Relaxed structures from a DFT study of an O vacancy near the interface of SiO2 on the polar faces of GaN

They can include metastable forms and reference structures, such as a clean host or a free molecule. Learned potentials proposed many of the starting structures, and made any amorphous part.

A periodic cell (Ga79H6N75O72Si33), relaxed in r2SCAN:
265
Lattice="11.4786 0 0 -0.4415 11.4701 0 0.483 -0.349 25.1699" pbc="T T T"
N 8.496 7.325 0.429
N 2.322 8.924 0.433
N 4.62 11.198 0.606
N 9.409 4.276 0.67
N 6.282 4.968 0.719
N 3.244 5.804 0.714
N 0.144 6.558 0.721
N 5.439 8.09 0.676
N 1.928 0.553 0.836
N 1.038 3.55 0.846
N 10.746 9.663 0.804
N 7.751 10.433 0.782
N 10.339 1.275 0.888
N 7.23 2.007 0.877
N 4.147 2.806 0.968
Ga 8.047 5.539 1.234
Ga 10.287 7.831 1.24
Ga 4.101 9.426 1.222
Ga 1.906 7.132 1.278
Ga 7.229 8.633 1.31
Ga 1.06 10.182 1.331
Ga 6.796 0.196 1.382
Ga 3.755 0.97 1.375
Ga 9.004 2.525 1.429
Ga 11.148 4.818 1.371
Ga 5.024 6.277 1.368
Ga 0.591 1.786 1.502
Ga 5.92 3.272 1.518
Ga 2.792 4.07 1.453
Ga 9.476 10.972 1.478
N 8.094 5.574 3.229
N 1.929 7.115 3.243
N 10.281 7.852 3.226
N 4.123 9.386 3.205
N 6.791 0.192 3.329
N 3.715 0.961 3.332
N 11.176 4.793 3.32
N 5.019 6.322 3.3
N 7.226 8.608 3.253
N 1.054 10.145 3.277
N 0.614 1.749 3.413
N 8.985 2.513 3.373
N 5.91 3.263 3.425
N 2.798 4.046 3.377
N 9.447 10.919 3.395
Ga 0.149 6.597 3.906
Ga 8.541 7.332 3.935
Ga 5.448 8.116 3.917
Ga 2.383 8.881 3.932
Ga 10.77 9.613 3.948
Ga 1.946 0.452 3.974
Ga 10.318 1.242 4.023
Ga 7.229 1.972 4.015
Ga 4.129 2.751 4.009
Ga 1.03 3.542 4.011
Ga 9.402 4.312 3.968
Ga 6.353 5.069 3.981
Ga 3.249 5.844 3.956
Ga 7.669 10.383 3.971
Ga 4.582 11.144 3.96
N 1.937 0.444 5.916
N 7.222 1.973 5.946
N 4.133 2.748 5.948
N 1.034 3.518 5.941
N 9.405 4.295 5.918
N 6.344 5.058 5.924
N 3.264 5.83 5.891
N 0.161 6.585 5.87
N 8.542 7.328 5.896
N 5.463 8.103 5.874
N 2.39 8.875 5.878
N 10.779 9.616 5.899
N 7.672 10.376 5.915
N 4.589 11.141 5.907
N 10.324 1.222 5.962
Ga 2.808 4.053 6.542
Ga 11.18 4.801 6.535
Ga 1.938 7.096 6.532
Ga 10.306 7.843 6.546
Ga 9.444 10.884 6.549
Ga 6.792 0.183 6.577
Ga 3.705 0.943 6.558
Ga 0.627 1.72 6.579
Ga 8.984 2.499 6.566
Ga 5.911 3.273 6.578
Ga 8.089 5.558 6.605
Ga 5.023 6.331 6.584
Ga 7.214 8.598 6.572
Ga 4.151 9.361 6.58
Ga 1.067 10.13 6.561
N 6.814 0.181 8.515
N 3.711 0.936 8.497
N 0.642 1.704 8.549
N 8.981 2.478 8.5
N 5.914 3.269 8.528
N 2.797 4.055 8.467
N 11.174 4.779 8.475
N 5.029 6.313 8.534
N 1.95 7.085 8.46
N 10.298 7.843 8.507
N 7.216 8.588 8.524
N 4.165 9.35 8.517
N 1.081 10.127 8.514
N 9.462 10.876 8.496
N 8.077 5.532 8.572
Ga 10.305 1.204 9.091
Ga 4.111 2.76 9.064
Ga 1.05 3.54 9.103
Ga 0.195 6.566 9.066
Ga 10.806 9.627 9.141
Ga 1.988 0.408 9.181
Ga 7.219 1.97 9.175
Ga 9.422 4.245 9.164
Ga 3.26 5.821 9.182
Ga 8.52 7.317 9.177
Ga 2.412 8.841 9.212
Ga 7.693 10.366 9.156
Ga 4.604 11.128 9.181
Ga 6.296 5.04 9.277
Ga 5.455 8.081 9.275
N 4.053 2.792 10.946
N 10.333 1.193 11.038
N 0.182 6.549 10.981
N 7.222 1.972 11.143
N 1.016 3.521 11.071
N 9.421 4.186 11.095
N 3.246 5.811 11.099
N 2.408 8.827 11.108
N 10.837 9.601 11.129
N 7.746 10.361 11.093
N 4.625 11.185 11.094
N 8.549 7.285 11.189
N 5.499 8.047 11.213
N 2 0.423 11.274
N 6.261 4.994 11.32
Ga 0.625 1.713 11.408
Ga 10.353 7.8 11.436
Ga 6.819 0.155 11.718
Ga 3.84 1.035 11.698
Ga 5.783 3.137 11.711
Ga 11.174 4.809 11.658
Ga 9.51 10.874 11.705
Ga 8.99 2.417 11.797
Ga 2.794 4.05 11.765
Ga 8.094 5.45 11.79
Ga 1.932 7.075 11.815
Ga 7.225 8.605 11.814
Ga 1.155 10.03 11.891
Ga 4.907 6.358 11.983
Ga 4.148 9.406 12.169
O 4.905 1.933 13.176
H 2.735 3.932 13.285
H 1.72 6.918 13.315
O 11.113 5.25 13.416
O 7.13 0.02 13.528
O 8.414 5.169 13.547
O 10.004 11.12 13.468
O 9.056 1.909 13.591
O 7.353 8.861 13.657
O 1.186 9.664 13.689
O 4.536 6.469 13.829
Si 9.812 5.242 14.332
Si 9.696 0.692 14.405
Si 6.86 10.18 14.394
Si 4.893 2.298 14.761
O 6.033 3.477 14.862
Si 1.945 9.38 15.055
O 3.435 2.805 15.24
Si 3.674 6.635 15.179
O 9.752 6.604 15.278
O 2.728 7.974 15.286
O 9.919 3.992 15.352
O 2.653 5.356 15.389
O 3.017 10.568 15.387
O 8.344 10.789 15.382
O 5.704 10.017 15.513
O 10.529 1.351 15.636
O 5.254 1.02 15.691
O 0.894 3.254 15.792
Si 2.407 3.852 15.919
O 7.4 5.672 15.999
Si 4.449 10.944 16.02
Si 10.825 2.911 16.097
Si 6.759 4.157 16.14
O 0.716 9.486 16.223
Si 8.568 6.776 16.344
O 8.198 8.394 16.445
O 4.648 6.686 16.546
O 7.803 3.061 16.726
Si 8.489 9.919 16.83
O 5.591 4.338 17.251
O 2.673 3.853 17.501
O 4.316 10.722 17.612
O 10.29 2.972 17.652
Si 0.223 9.555 17.721
O 7.401 10.676 17.712
Si 5.193 5.813 17.809
O 9.045 6.436 17.86
O 9.902 9.921 17.936
Si 8.71 2.973 18.067
O 0.315 8.152 18.495
O 0.902 10.777 18.54
O 6.532 6.32 18.634
O 8.395 1.575 18.823
Si 2.697 4.716 18.842
O 4.034 5.628 18.918
O 1.426 5.721 18.913
Si 7.705 0.147 19.038
O 8.262 4.207 19.019
Si 8.047 5.817 18.989
Si 4.715 -0.214 19.123
O 3.83 1.142 19.214
O 6.21 0.241 19.535
Si 0.961 7.104 19.582
Si 9.547 10.109 19.876
O 2.678 3.592 19.987
Si 1.176 -0.205 20.111
O 3.768 10.026 20.052
O 8.108 10.721 20.092
O 2.244 7.827 20.236
O 11.046 -0.261 20.301
Si 3.094 2.079 20.33
O 8.547 6.379 20.412
O 1.692 1.252 20.52
O 11.271 6.711 20.643
O 9.68 8.703 20.568
Si 2.709 9.205 20.963
O 1.377 10.138 21.049
Si 9.787 7.15 21.093
O 4.088 2.253 21.576
O 5.307 0.069 22.371
O 3.199 8.839 22.451
O 9.637 6.906 22.684
Si 4.882 1.554 22.792
O 5.718 9.037 23.409
O 6.128 2.297 23.514
O 4.92 4.488 23.514
O 11.04 4.75 23.492
O 2.343 5.145 23.54
O 9.847 2.335 23.566
O 8.38 4.489 23.585
O 7.008 6.673 23.613
O 1.059 7.771 23.56
O 1.154 1.26 23.711
O 8.376 8.775 23.654
O 9.939 10.762 23.75
O 7.8 -0.152 23.754
O 4.323 6.947 23.795
Si 2.289 8.764 23.817
O 1.78 10.315 23.825
Ga 5.616 10.773 23.811
O 3.706 1.226 23.923
Ga 0.782 5.992 23.941
Si 8.553 7.191 23.861
Si 9.815 3.868 24.017
Ga 6.631 4.067 23.953
Ga 10.891 0.99 24.098
Si 3.798 5.435 24.094
Si 5.756 7.632 24.083
Si 8.475 10.278 24.186
Si 2.367 0.391 24.255
H 7.681 1.624 25.02
H 1.538 3.149 24.992
H 11.178 9.421 24.957
H 4.675 2.478 25.122

A periodic cell (Ga79H6N75O72Si33, charge +2), relaxed in HSE06:
265
Lattice="11.4786 0 0 -0.4415 11.4701 0 0.483 -0.349 25.1699" pbc="T T T"
N 2.248 8.852 0.442
N 8.414 7.233 0.458
N 4.505 11.117 0.616
N 9.332 4.186 0.667
N 6.201 4.893 0.736
N 3.176 5.736 0.706
N 0.072 6.481 0.705
N 5.362 8.022 0.689
N 7.677 10.375 0.728
N 1.82 0.464 0.827
N 10.226 1.144 0.755
N 0.95 3.465 0.824
N 10.656 9.568 0.778
N 7.13 1.937 0.874
N 4.056 2.729 0.971
Ga 7.967 5.447 1.241
Ga 10.21 7.734 1.238
Ga 4.014 9.345 1.238
Ga 1.832 7.058 1.264
Ga 7.154 8.55 1.298
Ga 0.978 10.093 1.316
Ga 6.692 0.13 1.354
Ga 3.644 0.9 1.364
Ga 0.48 1.697 1.445
Ga 8.915 2.427 1.384
Ga 2.706 3.999 1.431
Ga 11.072 4.743 1.351
Ga 4.948 6.206 1.37
Ga 5.825 3.2 1.523
Ga 9.394 10.874 1.454
N 8.022 5.499 3.232
N 1.856 7.047 3.239
N 10.209 7.78 3.222
N 7.155 8.545 3.245
N 4.048 9.317 3.22
N 6.711 0.117 3.311
N 3.629 0.892 3.33
N 8.917 2.429 3.335
N 11.103 4.723 3.305
N 4.947 6.257 3.306
N 0.975 10.071 3.271
N 0.519 1.675 3.366
N 5.833 3.192 3.431
N 2.72 3.977 3.363
N 9.37 10.846 3.365
Ga 1.859 0.385 3.948
Ga 9.332 4.232 3.942
Ga 3.175 5.773 3.94
Ga 0.079 6.523 3.89
Ga 8.47 7.261 3.921
Ga 5.376 8.05 3.911
Ga 2.305 8.812 3.925
Ga 10.694 9.541 3.933
Ga 4.503 11.08 3.949
Ga 10.241 1.169 4.005
Ga 7.158 1.899 3.99
Ga 4.048 2.683 3.994
Ga 0.952 3.467 3.98
Ga 6.281 4.998 3.972
Ga 7.592 10.318 3.957
N 1.865 0.386 5.904
N 10.257 1.157 5.947
N 7.159 1.906 5.931
N 4.064 2.687 5.941
N 0.966 3.451 5.919
N 9.338 4.226 5.897
N 6.28 4.995 5.919
N 3.198 5.766 5.884
N 0.094 6.521 5.861
N 8.477 7.267 5.888
N 5.398 8.046 5.883
N 2.321 8.818 5.884
N 10.708 9.557 5.888
N 7.606 10.32 5.909
N 4.522 11.083 5.912
Ga 3.632 0.889 6.537
Ga 8.919 2.437 6.547
Ga 2.737 3.989 6.522
Ga 11.112 4.733 6.508
Ga 1.869 7.03 6.504
Ga 10.242 7.784 6.527
Ga 0.991 10.077 6.538
Ga 9.379 10.825 6.538
Ga 6.729 0.126 6.564
Ga 0.558 1.662 6.562
Ga 5.846 3.207 6.553
Ga 8.03 5.494 6.583
Ga 4.959 6.263 6.558
Ga 7.16 8.54 6.55
Ga 4.084 9.306 6.564
N 1.89 7.03 8.442
N 6.751 0.131 8.526
N 3.649 0.889 8.496
N 0.586 1.653 8.542
N 8.923 2.422 8.486
N 5.856 3.21 8.509
N 2.737 4.004 8.456
N 11.114 4.72 8.454
N 4.977 6.255 8.525
N 10.243 7.796 8.497
N 7.176 8.542 8.517
N 4.104 9.306 8.549
N 1.01 10.085 8.508
N 9.402 10.825 8.492
N 8.026 5.481 8.556
Ga 4.056 2.72 9.049
Ga 0.129 6.504 9.03
Ga 10.249 1.155 9.081
Ga 0.989 3.491 9.091
Ga 9.366 4.188 9.149
Ga 2.306 8.783 9.133
Ga 10.737 9.576 9.142
Ga 4.545 11.119 9.135
Ga 1.925 0.368 9.175
Ga 7.167 1.93 9.164
Ga 6.255 4.972 9.246
Ga 3.201 5.766 9.161
Ga 8.477 7.261 9.162
Ga 5.439 8.009 9.184
Ga 7.646 10.322 9.16
N 4.016 2.748 10.934
N 0.144 6.511 10.937
N 10.288 1.152 11.023
N 7.154 1.923 11.131
N 0.96 3.484 11.066
N 9.363 4.132 11.084
N 3.201 5.775 11.084
N 2.336 8.797 11.087
N 10.797 9.544 11.147
N 7.71 10.333 11.102
N 4.549 11.126 11.148
N 8.492 7.253 11.175
N 5.459 8.031 11.201
N 1.959 0.394 11.277
N 6.222 4.953 11.278
Ga 0.57 1.679 11.402
Ga 10.307 7.734 11.436
Ga 4.097 9.312 11.443
Ga 11.11 4.774 11.646
Ga 6.805 0.127 11.746
Ga 3.771 1.048 11.746
Ga 5.737 3.106 11.728
Ga 9.485 10.848 11.728
Ga 8.936 2.363 11.799
Ga 2.739 4.003 11.751
Ga 8.051 5.408 11.784
Ga 1.861 6.991 11.808
Ga 7.228 8.592 11.853
Ga 1.074 10.029 11.933
Ga 4.882 6.264 11.954
O 4.875 1.996 13.204
H 2.702 3.872 13.275
O 10.999 5.396 13.337
H 1.673 6.973 13.319
O 6.865 -0.106 13.53
O 8.341 5.176 13.535
O 10.052 11.128 13.459
O 8.93 1.761 13.553
O 7.306 8.879 13.671
O 1.367 9.731 13.695
O 4.64 6.471 13.758
Si 9.741 5.299 14.317
Si 9.72 0.675 14.423
Si 6.907 10.197 14.483
Si 4.924 2.366 14.816
O 6.07 3.53 14.909
Si 2.203 9.464 15.036
Si 3.798 6.646 15.128
O 2.954 8.033 15.085
O 3.364 10.612 15.078
O 9.692 6.659 15.235
O 3.467 2.864 15.302
O 9.919 4.002 15.254
O 2.732 5.408 15.293
O 8.32 10.876 15.343
O 10.577 1.427 15.561
O 5.358 1.114 15.733
O 0.91 3.351 15.724
O 5.865 10.079 15.704
Si 2.417 3.945 15.911
O 7.409 5.709 16.02
Si 4.582 11.033 16.049
Si 10.848 2.979 16.059
Si 6.781 4.2 16.212
Si 8.535 6.87 16.334
O 8.115 8.468 16.384
O 1.324 9.642 16.382
O 4.751 6.717 16.477
O 7.828 3.138 16.838
Si 8.728 9.921 16.765
O 10.305 9.837 16.948
O 5.593 4.392 17.297
O 2.587 4.058 17.49
O 10.333 3.06 17.609
Si 0.299 9.617 17.606
O 4.228 10.818 17.597
Si 5.243 5.896 17.804
O 9.07 6.558 17.827
O 8.08 10.665 18.024
Si 8.786 3.07 18.151
O 0.371 8.198 18.385
O 6.576 6.383 18.635
O 0.563 10.828 18.666
Si 2.727 4.86 18.864
O 4.028 5.824 18.855
O 8.527 1.688 18.959
Si 8.117 5.966 19.001
Si 4.904 -0.219 19.138
O 8.405 4.36 19.079
O 1.433 5.8 19.109
Si 8.05 0.172 19.251
O 6.466 0.075 19.375
O 4.101 1.17 19.37
Si 0.948 7.261 19.584
O 2.929 3.682 19.929
O 3.982 9.996 20.056
Si 1.15 -0.072 20.18
O 2.216 8.007 20.247
O 1.722 1.424 20.279
Si 3.181 2.143 20.292
O 8.567 6.694 20.37
O 11.226 7.005 20.653
O 8.222 11.115 20.67
O 11.196 -0.058 20.935
Si 2.817 9.327 20.954
O 1.635 10.423 21.055
Si 9.767 7.359 21.217
O 9.638 8.981 21.226
Si 9.513 10.558 21.438
O 3.947 2.292 21.701
O 5.237 0.067 22.349
O 3.207 8.907 22.483
O 9.602 6.777 22.741
Si 4.772 1.522 22.823
O 9.524 10.836 23.163
O 5.75 8.991 23.446
O 9.704 2.287 23.534
O 4.906 4.536 23.475
O 11.01 4.624 23.515
O 2.298 5.052 23.549
O 1.063 7.659 23.523
O 5.984 2.261 23.606
O 8.314 4.482 23.629
O 6.934 6.625 23.631
O 1.049 1.114 23.655
O 8.395 8.675 23.696
O 7.596 -0.197 23.816
O 4.22 6.945 23.815
Si 2.254 8.682 23.794
Ga 5.406 10.707 23.811
Ga 0.735 5.899 23.911
Si 8.496 7.06 23.882
O 1.603 10.184 23.864
Ga 10.782 0.958 23.979
O 3.617 1.073 23.95
Si 9.738 3.816 24.016
Ga 6.56 4.025 23.961
Si 3.743 5.401 24.08
Si 5.683 7.575 24.094
Si 8.234 10.182 24.136
Si 2.26 0.265 24.242
H 11.164 9.259 24.929
H 7.548 1.565 25.022
H 1.461 3.099 24.972
H 4.627 2.397 25.128

A periodic cell (Ga79H6N75O72Si33, charge +1, net moment 1 μB), relaxed in HSE06:
265
Lattice="11.4786 0 0 -0.4415 11.4701 0 0.483 -0.349 25.1699" pbc="T T T"
N 8.49 7.312 0.447
N 2.322 8.918 0.477
N 4.617 11.185 0.644
N 9.407 4.263 0.697
N 6.275 4.951 0.749
N 3.244 5.793 0.739
N 0.144 6.545 0.745
N 5.435 8.076 0.709
N 10.739 9.646 0.842
N 7.745 10.422 0.836
N 1.923 0.536 0.888
N 10.334 1.264 0.922
N 7.225 1.994 0.918
N 1.034 3.534 0.878
N 4.143 2.787 0.999
Ga 8.041 5.526 1.231
Ga 10.28 7.813 1.245
Ga 4.101 9.414 1.239
Ga 1.905 7.122 1.287
Ga 7.227 8.617 1.318
Ga 6.789 0.181 1.404
Ga 3.75 0.951 1.393
Ga 9.001 2.511 1.446
Ga 11.146 4.805 1.379
Ga 5.022 6.264 1.38
Ga 1.054 10.165 1.351
Ga 0.583 1.77 1.524
Ga 5.914 3.257 1.538
Ga 2.789 4.055 1.459
Ga 9.474 10.961 1.498
N 8.091 5.55 3.244
N 10.277 7.829 3.245
N 4.121 9.365 3.238
N 11.173 4.769 3.339
N 5.018 6.302 3.323
N 1.927 7.095 3.267
N 7.223 8.586 3.277
N 1.05 10.122 3.309
N 6.786 0.169 3.365
N 3.709 0.938 3.367
N 0.609 1.725 3.445
N 8.982 2.489 3.402
N 2.795 4.022 3.394
N 9.444 10.898 3.425
N 5.905 3.24 3.454
Ga 0.145 6.572 3.902
Ga 8.537 7.306 3.933
Ga 5.447 8.095 3.922
Ga 2.379 8.861 3.94
Ga 1.939 0.428 3.987
Ga 10.314 1.219 4.038
Ga 7.227 1.948 4.024
Ga 4.122 2.728 4.014
Ga 1.026 3.52 4.015
Ga 9.398 4.289 3.969
Ga 6.354 5.046 3.981
Ga 3.248 5.818 3.952
Ga 10.764 9.589 3.951
Ga 7.668 10.36 3.98
Ga 4.579 11.122 3.972
N 1.928 0.414 5.948
N 9.4 4.261 5.93
N 6.346 5.026 5.936
N 3.266 5.793 5.898
N 0.157 6.55 5.879
N 8.538 7.293 5.904
N 5.462 8.075 5.9
N 2.386 8.853 5.904
N 10.773 9.585 5.911
N 7.673 10.346 5.943
N 4.586 11.112 5.939
N 10.322 1.189 5.992
N 7.221 1.94 5.968
N 4.126 2.718 5.967
N 1.03 3.487 5.956
Ga 2.798 4.021 6.54
Ga 11.172 4.763 6.527
Ga 1.936 7.059 6.498
Ga 10.301 7.813 6.532
Ga 6.795 0.152 6.577
Ga 3.697 0.916 6.554
Ga 0.62 1.695 6.588
Ga 8.983 2.468 6.571
Ga 5.907 3.239 6.567
Ga 8.091 5.526 6.604
Ga 5.024 6.293 6.562
Ga 7.225 8.563 6.565
Ga 4.15 9.333 6.572
Ga 1.047 10.1 6.564
Ga 9.449 10.849 6.562
N 1.958 7.044 8.431
N 6.809 0.143 8.541
N 3.701 0.901 8.514
N 8.979 2.433 8.518
N 5.904 3.225 8.525
N 2.783 4.02 8.479
N 11.161 4.731 8.475
N 5.034 6.269 8.529
N 10.294 7.801 8.488
N 7.238 8.546 8.535
N 1.05 10.09 8.542
N 9.469 10.824 8.525
N 0.638 1.676 8.581
N 8.079 5.492 8.582
N 4.167 9.318 8.559
Ga 0.187 6.53 9.001
Ga 10.302 1.155 9.104
Ga 4.103 2.732 9.054
Ga 1.036 3.515 9.118
Ga 2.366 8.792 9.121
Ga 4.6 11.129 9.134
Ga 1.972 0.377 9.181
Ga 7.217 1.942 9.166
Ga 9.414 4.201 9.169
Ga 3.26 5.783 9.159
Ga 8.553 7.272 9.194
Ga 5.499 8.016 9.189
Ga 10.779 9.541 9.198
Ga 7.704 10.328 9.161
Ga 6.302 4.986 9.25
N 4.042 2.747 10.939
N 0.244 6.513 10.872
N 10.332 1.134 11.054
N 7.192 1.927 11.132
N 0.984 3.507 11.13
N 9.403 4.136 11.127
N 3.268 5.776 11.081
N 2.396 8.792 11.071
N 7.753 10.326 11.1
N 4.593 11.124 11.143
N 8.547 7.232 11.185
N 5.508 8.023 11.214
N 10.82 9.461 11.204
N 1.99 0.394 11.272
N 6.245 4.944 11.279
Ga 0.607 1.685 11.416
Ga 4.151 9.311 11.431
Ga 11.138 4.844 11.612
Ga 6.851 0.123 11.725
Ga 3.802 1.033 11.735
Ga 5.768 3.097 11.716
Ga 10.381 7.592 11.659
Ga 9.53 10.808 11.744
Ga 8.974 2.35 11.807
Ga 2.792 4.017 11.76
Ga 8.058 5.41 11.784
Ga 1.924 6.992 11.767
Ga 7.289 8.576 11.832
Ga 1.102 10.012 11.874
Ga 4.928 6.262 11.976
O 10.656 5.994 13.087
O 4.876 1.926 13.182
H 2.78 3.917 13.287
H 1.705 6.912 13.279
O 6.932 -0.114 13.507
O 10.012 11.096 13.495
O 8.903 1.755 13.557
O 8.214 5.205 13.571
O 1.413 9.708 13.618
O 7.357 8.851 13.655
O 4.658 6.432 13.792
Si 9.633 5.489 14.258
Si 9.676 0.658 14.43
Si 6.911 10.161 14.447
Si 4.914 2.324 14.777
O 5.984 3.564 14.804
O 10.169 4.12 14.921
Si 2.163 9.425 14.991
Si 3.787 6.619 15.142
O 2.966 8.018 15.057
O 3.26 10.622 15.178
O 3.465 2.802 15.286
O 2.732 5.368 15.314
O 9.581 6.729 15.305
O 8.299 10.85 15.383
O 10.541 1.475 15.518
O 5.756 9.996 15.557
O 5.384 1.082 15.697
O 0.952 3.306 15.676
Si 10.861 3.043 15.908
Si 2.445 3.891 15.916
O 7.276 5.804 15.984
Si 4.566 11.01 16.041
Si 6.713 4.263 16.079
O 1.09 9.491 16.216
Si 8.399 6.934 16.374
O 7.952 8.513 16.416
O 7.867 3.239 16.545
O 4.663 6.683 16.545
Si 8.295 10.001 16.946
O 5.582 4.348 17.236
O 10.278 3.208 17.423
O 2.597 3.949 17.5
O 4.283 10.831 17.611
O 7.15 10.869 17.648
Si 5.179 5.812 17.831
Si 1.432 9.388 17.804
Si 8.723 3.103 17.92
O 8.94 6.596 17.853
O 9.494 9.953 18.036
O 0.518 8.214 18.507
O 1.148 10.833 18.529
O 8.397 1.705 18.646
O 6.486 6.336 18.669
O 8.272 4.291 18.912
Si 2.665 4.739 18.89
O 4.013 5.634 18.918
Si 7.67 0.309 19.004
Si 8.023 5.888 18.992
O 1.415 5.737 19.064
Si 4.722 -0.141 19.154
O 3.793 1.174 19.267
O 6.183 0.429 19.543
Si 1.004 7.172 19.665
Si 9.463 10.149 19.706
O 2.675 3.593 20.001
Si 1.2 -0.217 20.06
O 3.839 10.061 20.078
O 8.103 10.936 20.055
O 10.644 11.124 20.159
Si 3.031 2.078 20.378
O 8.55 6.379 20.419
O 2.307 7.833 20.373
O 1.629 1.265 20.539
O 9.482 8.785 20.549
O 11.241 6.885 20.666
Si 2.764 9.26 21.007
Si 9.73 7.271 21.073
O 1.437 10.189 21.065
O 3.998 2.244 21.653
O 5.332 0.092 22.387
O 3.232 8.938 22.521
O 9.597 6.961 22.671
Si 4.849 1.548 22.823
O 4.939 4.54 23.515
O 11.018 4.768 23.526
O 5.717 9.039 23.46
O 6.069 2.309 23.57
O 9.85 2.334 23.601
O 8.372 4.485 23.63
O 2.346 5.116 23.581
O 6.993 6.669 23.643
O 1.104 7.744 23.588
O 8.331 8.777 23.726
O 7.793 -0.138 23.839
O 1.156 1.268 23.787
O 4.295 6.969 23.839
Si 2.296 8.768 23.848
O 9.929 10.75 23.822
Ga 5.614 10.778 23.822
Ga 0.791 5.979 23.948
Si 8.538 7.194 23.865
O 1.703 10.288 23.907
O 3.714 1.149 23.978
Si 9.81 3.866 24.039
Ga 6.622 4.066 23.965
Ga 10.886 0.981 24.114
Si 3.798 5.443 24.111
Si 5.746 7.629 24.11
Si 8.462 10.277 24.237
Si 2.35 0.363 24.303
H 1.532 3.116 25.027
H 11.176 9.418 24.997
H 7.675 1.603 25.064
H 4.692 2.444 25.154
